Relaxed crystal structures

K2Si4O9 (P-1), relaxed in HSE06:
{"group": "P-1", "cell": {"a": 4.993, "b": 8.494, "c": 12.362, "alpha": 69.99, "beta": 89.62, "gamma": 88.43}, "sites": [["K", "2i", 0.2354, 0.4312, 0.1325], ["K", "2i", 0.2505, 0.8938, 0.6582], ["Si", "2i", 0.2128, 0.9388, 0.1458], ["Si", "2i", 0.2156, 0.7038, 0.4022], ["Si", "2i", 0.2751, 0.3169, 0.4476], ["Si", "2i", 0.2903, 0.8349, 0.9374], ["O", "2i", 0.0816, 0.2509, 0.5624], ["O", "2i", 0.094, 0.9927, 0.8611], ["O", "2i", 0.2346, 0.2256, 0.3589], ["O", "2i", 0.2466, 0.8112, 0.0743], ["O", "2i", 0.2292, 0.5205, 0.3915], ["O", "2i", 0.25, 0.6703, 0.9105], ["O", "2i", 0.2886, 0.8403, 0.279], ["O", "2i", 0.4046, 0.0967, 0.096], ["O", "2i", 0.4198, 0.7195, 0.4984]]}

BaCa2Si3O9 (P-1), relaxed in HSE06:
{"group": "P-1", "cell": {"a": 6.706, "b": 6.794, "c": 9.631, "alpha": 88.22, "beta": 69.84, "gamma": 77.64}, "sites": [["Ba", "2i", 0.1652, 0.4478, 0.1524], ["Ca", "2i", 0.227, 0.9363, 0.8283], ["Ca", "2i", 0.2761, 0.2181, 0.4891], ["Si", "2i", 0.2309, 0.736, 0.4804], ["Si", "2i", 0.2916, 0.9415, 0.1953], ["Si", "2i", 0.3776, 0.4017, 0.7765], ["O", "2i", 0.0379, 0.6435, 0.5854], ["O", "2i", 0.1395, 0.8632, 0.3548], ["O", "2i", 0.1523, 0.0095, 0.0904], ["O", "2i", 0.2288, 0.5983, 0.8753], ["O", "2i", 0.2343, 0.2667, 0.7369], ["O", "2i", 0.3367, 0.8722, 0.5558], ["O", "2i", 0.3998, 0.113, 0.2321], ["O", "2i", 0.4252, 0.5479, 0.3719], ["O", "2i", 0.4818, 0.7312, 0.1245]]}

NaTbSi2O6 (P-1), relaxed in HSE06:
{"group": "P-1", "cell": {"a": 5.5, "b": 9.383, "c": 9.718, "alpha": 117.28, "beta": 97.05, "gamma": 100}, "sites": [["Na", "1a", 0, 0, 0], ["Na", "2i", 0.1713, 0.6018, 0.9363], ["Tb", "1g", 0, 0.5, 0.5], ["Tb", "2i", 0.3181, 0.7782, 0.3645], ["Si", "2i", 0.1078, 0.1191, 0.366], ["Si", "2i", 0.2263, 0.2372, 0.8748], ["Si", "2i", 0.3927, 0.3622, 0.2505], ["O", "2i", 0.0197, 0.3218, 0.8353], ["O", "2i", 0.0336, 0.7571, 0.5166], ["O", "2i", 0.1011, 0.035, 0.7883], ["O", "2i", 0.2487, 0.286, 0.0632], ["O", "2i", 0.2605, 0.2142, 0.2845], ["O", "2i", 0.3011, 0.0522, 0.4461], ["O", "2i", 0.3087, 0.6101, 0.7244], ["O", "2i", 0.2969, 0.5249, 0.3559], ["O", "2i", 0.4954, 0.2792, 0.8388]]}

NaScSi2O6 (C2/c), relaxed in HSE06:
{"group": "C2/c", "cell": {"a": 9.887, "b": 9.064, "c": 5.37, "beta": 107.62}, "sites": [["Na", "4e", 0, 0.1992, 0.25], ["Sc", "4e", 0, 0.6048, 0.25], ["Si", "8f", 0.2093, 0.0868, 0.7548], ["O", "8f", 0.1184, 0.4214, 0.1455], ["O", "8f", 0.1397, 0.2469, 0.6949], ["O", "8f", 0.151, 0.005, 0.9768]]}

CaMgSi2O6 (C2/c), relaxed in HSE06:
{"group": "C2/c", "cell": {"a": 9.792, "b": 8.941, "c": 5.273, "beta": 106.32}, "sites": [["Ca", "4e", 0, 0.2009, 0.25], ["Mg", "4e", 0, 0.5921, 0.25], ["Si", "8f", 0.2139, 0.093, 0.7681], ["O", "8f", 0.1157, 0.4122, 0.1426], ["O", "8f", 0.1377, 0.2491, 0.681], ["O", "8f", 0.1506, 0.0154, -0.0005]]}

CaSiO3 (C2/c), relaxed in HSE06:
{"group": "C2/c", "cell": {"a": 11.845, "b": 6.873, "c": 10.528, "beta": 111.26}, "sites": [["Ca", "4c", 0.25, 0.25, 0], ["Ca", "8f", 0.0876, 0.2387, 0.499], ["Si", "4e", 0, 0.8393, 0.25], ["Si", "8f", 0.1277, 0.4531, 0.2447], ["O", "4e", 0, 0.3589, 0.25], ["O", "8f", 0.0497, 0.057, 0.8942], ["O", "8f", 0.1109, 0.3069, 0.7474], ["O", "8f", 0.1282, 0.4039, 0.0971], ["O", "8f", 0.2284, 0.3996, 0.3875]]}

MgSiO3 (C2/c), relaxed in HSE06:
{"group": "C2/c", "cell": {"a": 10.081, "b": 8.755, "c": 5.316, "beta": 112.67}, "sites": [["Mg", "4e", 0, 0.0996, 0.25], ["Mg", "4e", 0, 0.7398, 0.25], ["Si", "8f", 0.208, 0.4103, 0.2028], ["O", "8f", 0.1186, 0.0931, 0.6644], ["O", "8f", 0.1215, 0.2539, 0.1559], ["O", "8f", 0.1521, 0.4712, 0.8824]]}

LiGaSi2O6 (C2/c), relaxed in HSE06:
{"group": "C2/c", "cell": {"a": 9.598, "b": 8.629, "c": 5.276, "beta": 110.66}, "sites": [["Li", "4e", 0, 0.2475, 0.25], ["Ga", "4e", 0, 0.6009, 0.25], ["Si", "8f", 0.2028, 0.0908, 0.7378], ["O", "8f", 0.1141, 0.4162, 0.1432], ["O", "8f", 0.1319, 0.2599, 0.6695], ["O", "8f", 0.1445, -0.003, 0.453]]}
